Relaxed structures from a DFT study of anatase TiO2 with 1 Sn for Ti in 8 formula units; stress-free

They can include metastable forms, forms that only their symmetry keeps from distorting, and reference structures, such as a clean host or a free molecule. Many lattices were held, and may come from another functional. Learned potentials proposed many of the starting structures, and made any amorphous part.

A crystal, started in the anatase structure (SnTi7O16), relaxed in PBEsol with the lattice free:
{"group": "P-42m", "cell": {"a": 5.356, "c": 9.752}, "sites": [["O", "2g", 0, 0, 0.2865], ["O", "2h", 0.5, 0.5, 0.2895], ["O", "4m", 0, 0.5, 0.2023], ["O", "4n", 0.2504, 0.2504, 0.9592], ["O", "4n", 0.2582, 0.2582, 0.5525], ["Sn", "1c", 0, 0, 0.5], ["Ti", "1b", 0.5, 0.5, 0.5], ["Ti", "2e", 0, 0.5, 0], ["Ti", "4n", 0.2533, 0.2533, 0.757]]}

A crystal, started in the anatase structure (SnTi7O16), relaxed in r2SCAN+rVV10 with the lattice free:
{"group": "P-42m", "cell": {"a": 5.363, "c": 9.702}, "sites": [["O", "2g", 0, 0, 0.2861], ["O", "2h", 0.5, 0.5, 0.2891], ["O", "4m", 0, 0.5, 0.2034], ["O", "4n", 0.2504, 0.2504, 0.9596], ["O", "4n", 0.2575, 0.2575, 0.5508], ["Sn", "1c", 0, 0, 0.5], ["Ti", "1b", 0.5, 0.5, 0.5], ["Ti", "2e", 0, 0.5, 0], ["Ti", "4n", 0.2531, 0.2531, 0.7563]]}

A crystal, started in the anatase structure (SnTi7O16), relaxed in LDA with the lattice free:
{"group": "P-42m", "cell": {"a": 5.315, "c": 9.667}, "sites": [["O", "2g", 0, 0, 0.2859], ["O", "2h", 0.5, 0.5, 0.2895], ["O", "4m", 0, 0.5, 0.2026], ["O", "4n", 0.2504, 0.2504, 0.9597], ["O", "4n", 0.2581, 0.2581, 0.5523], ["Sn", "1c", 0, 0, 0.5], ["Ti", "1b", 0.5, 0.5, 0.5], ["Ti", "2e", 0, 0.5, 0], ["Ti", "4n", 0.2532, 0.2532, 0.7571]]}
